Crystal record: K2SiBr6 (I4/m)

K2SiBr6 was modelled from K2GeCl6 (I4/m; itself a constructed crystal) by replacing Cl by Br, then replacing Ge by Si.

We optimised the atoms and lattice with plane-wave HSE06 in VASP, keeping the symmetry. For comparison we relaxed it with r2SCAN (VASP), the machine-learned potential PET-OMat-S+D3(BJ) and LAK (VASP).

Computing times, on virtual CPUs of a shared Intel Xeon server
Method | k-points | One run
HSE06 (VASP) | 2×2×2 | 6.5 min on 1 CPU
r2SCAN (VASP) | 5×5×5 | 3 min on 2 CPUs
LAK (VASP) | 5×5×5 | 3.7 min on 2 CPUs
HSEsol (VASP) | 2×2×2 | 4.1 min on 2 CPUs
PET-OMat-S+D3(BJ) | n/a | under 1 s on 1 CPU
One run is the wall time to compute the 9-atom cell from scratch, at fixed geometry with those k-points, plus any analysis of its bands, orbitals and charges, which differs between methods. Semilocal runs correct the energies, forces and stresses of HSE06 (VASP) and HSEsol (VASP) for a coarse k-mesh, and a single run's time leaves them out.

The formation energy's elemental references include the Br2 molecule. Optical values are for the mean permittivity over polarisations, from direct transitions, broadened by 0.1 eV or more, and lack excitons, local fields and phonons. They have a k-mesh of their own (8×8×8), which can leave them a few per cent off. For HSE06 they come from its own bands, often on a coarser mesh. In tests on transparent crystals, the index at 589 nm was typically 11% too high in PBEsol and 6% too high in r2SCAN, and 3 or 4% off with the hybrid HSE06. In tests on known crystals, the index and extinction at 193 nm were typically 0.1 off, and at times 0.6. A method whose gap is too narrow can find absorption in a crystal that is really transparent at that wavelength. The HSE06 k-mesh is coarse, which can put its gap about 0.05 eV off.

The crystal is tetragonal (I4/m). Its primitive cell in extended XYZ format, in Å:
9
Lattice="-3.6469 3.6469 5.3363 3.6469 -3.6469 5.3363 3.6469 3.6469 -5.3363" pbc="T T T"
Br 0 0 2.409
Br 0 0 8.264
Br 1.432 1.924 0
Br 2.214 1.722 5.336
Br 5.369 1.432 0
Br -1.722 2.214 5.336
K 0 3.647 2.668
K 3.647 0 2.668
Si 0 0 0

Si has 6 Br at 2.40 to 2.41 Å.

Property | HSE06 | r2SCAN | PET-OMat-S+D3(BJ) | LAK
Band gap (eV) | 3.01 | 2.13 | n/a | 2.29
Formation energy (eV/atom) | −1.302 | −1.428 | −1.452 | −1.427
Volume per atom (Å³) | 31.54 | 30.38 | 29.65 | 29.97
Reflectance at 589 nm (%) | 8.7 | 10.7 | n/a | n/a
Refractive index at 589 nm | 1.84 | 1.97 | n/a | n/a
Extinction coefficient at 193 nm | 0.13 | 0.43 | n/a | n/a
Bulk modulus (GPa) | n/a | n/a | 16 | n/a

In HSE06 the gap is direct; the valence edge is mainly Br p; the conduction edge is mainly Br p and Si s. PBEsol in the program VASP disagrees on the extinction coefficient at 193 nm, giving 1.33. LDA in the program GPAW disagrees on the volume per atom, giving 26.99 Å³.

At 0 K, PBEsol in the program VASP finds no imaginary vibration at the zone centre.